Relaxed point defects in NiSi64 (R-3m)

Each is one defect in a periodic cell, named by the atoms that it adds and removes. Nearby atoms may have rearranged, and its site needn't be the most stable one. Unless it was free, the lattice is the bulk crystal's, which may come from another functional.

Li in place of one Ni atom (LiNiSi128, charge +1), relaxed in r2SCAN:
130
Lattice="-7.7048 -13.3452 0 -15.4097 0 0 0 -8.8968 -12.6054" pbc="T T T"
Si -21.173 -21.122 -12.194
Si -17.335 -21.128 -12.209
Si -13.483 -21.127 -12.21
Si -9.647 -21.119 -12.194
Si -19.259 -17.795 -12.211
Si -15.409 -17.793 -12.191
Si -11.559 -17.794 -12.211
Si -7.704 -17.74 -12.182
Si -17.334 -14.456 -12.212
Si -13.483 -14.456 -12.211
Si -9.622 -14.456 -12.215
Si -5.783 -14.455 -12.214
Si -15.407 -11.135 -12.196
Si -11.504 -11.15 -12.18
Si -7.702 -11.126 -12.215
Si -3.899 -11.147 -12.182
Si -19.264 -17.791 -9.854
Si -11.557 -17.792 -9.855
Si -17.337 -14.453 -9.855
Si -13.485 -14.453 -9.854
Si -9.632 -14.456 -9.853
Si -5.778 -14.455 -9.852
Si -7.705 -11.118 -9.853
Si -9.634 -7.783 -9.853
Si -5.777 -7.784 -9.854
Si -15.41 -17.791 -9.824
Si -7.705 -17.793 -9.823
Si -15.41 -11.118 -9.832
Si -11.557 -11.12 -9.821
Si -3.852 -11.119 -9.823
Si -13.486 -7.783 -9.83
Si -1.925 -7.783 -9.83
Si -21.18 -18.903 -9.053
Si -17.345 -18.911 -9.07
Si -13.471 -18.911 -9.071
Si -9.636 -18.903 -9.053
Si -19.26 -15.569 -9.075
Si -15.409 -15.555 -9.07
Si -11.558 -15.569 -9.077
Si -7.703 -15.564 -9.063
Si -17.333 -12.239 -9.053
Si -13.483 -12.239 -9.052
Si -9.624 -12.236 -9.062
Si -5.781 -12.235 -9.061
Si -15.409 -8.898 -9.052
Si -11.552 -8.893 -9.053
Si -7.703 -8.895 -9.077
Si -3.855 -8.893 -9.053
Si -19.273 -15.562 -6.719
Si -11.554 -15.563 -6.721
Si -7.708 -15.58 -6.702
Si -15.415 -15.519 -6.714
Si -17.334 -12.233 -6.687
Si -13.488 -12.23 -6.687
Si -9.643 -12.225 -6.701
Si -5.77 -12.223 -6.701
Si -15.412 -8.893 -6.69
Si -11.562 -8.891 -6.687
Si -7.707 -8.902 -6.721
Si -3.85 -8.894 -6.688
Si -13.481 -5.561 -6.688
Si -9.675 -5.579 -6.715
Si -5.734 -5.586 -6.715
Si -1.926 -5.561 -6.687
Ni -7.705 -4.447 -6.303
Si -7.704 -13.345 -5.969
Si -21.185 -16.68 -5.912
Si -17.379 -16.655 -5.887
Si -13.44 -16.661 -5.887
Si -9.637 -16.68 -5.912
Si -19.261 -13.347 -5.911
Si -15.408 -13.336 -5.88
Si -11.558 -13.348 -5.914
Si -17.333 -10.009 -5.906
Si -13.485 -10.007 -5.906
Si -9.629 -10.005 -5.914
Si -5.781 -10.003 -5.913
Si -15.407 -6.673 -5.905
Si -11.563 -6.676 -5.88
Si -7.699 -6.719 -5.887
Si -3.84 -6.678 -5.881
Si -7.707 -13.341 -3.625
Si -19.255 -13.338 -3.546
Si -15.411 -13.339 -3.524
Si -11.569 -13.337 -3.548
Si -17.333 -10.004 -3.544
Si -13.491 -10.003 -3.543
Si -9.643 -9.999 -3.549
Si -5.771 -10 -3.547
Si -15.411 -6.674 -3.543
Si -11.563 -6.673 -3.524
Si -7.706 -6.684 -3.532
Si -3.85 -6.673 -3.526
Si -13.483 -3.344 -3.546
Si -9.643 -3.328 -3.531
Si -5.769 -3.328 -3.532
Si -1.93 -3.344 -3.547
Si -21.175 -14.465 -2.767
Si -9.646 -14.464 -2.77
Si -19.258 -11.117 -2.763
Si -11.562 -11.116 -2.766
Si -7.706 -11.102 -2.769
Si -15.409 -4.45 -2.764
Si -7.704 -4.449 -2.778
Si -17.335 -14.457 -2.746
Si -13.483 -14.457 -2.748
Si -15.41 -11.116 -2.746
Si -17.331 -7.786 -2.747
Si -13.488 -7.785 -2.746
Si -9.631 -7.783 -2.747
Si -5.777 -7.784 -2.746
Si -11.556 -4.448 -2.746
Si -3.852 -4.449 -2.747
Li -7.705 -13.346 -1.177
Si -19.256 -11.116 -0.403
Si -15.411 -11.113 -0.385
Si -11.567 -11.115 -0.405
Si -7.706 -11.047 -0.365
Si -17.332 -7.784 -0.386
Si -13.49 -7.784 -0.385
Si -9.644 -7.78 -0.39
Si -5.768 -7.779 -0.389
Si -15.411 -4.453 -0.403
Si -11.557 -4.459 -0.389
Si -3.853 -4.457 -0.39
Si -7.705 -4.446 -0.411
Si -13.414 -1.15 -0.362
Si -9.621 -1.102 -0.39
Si -5.788 -1.101 -0.392
Si -1.991 -1.145 -0.365
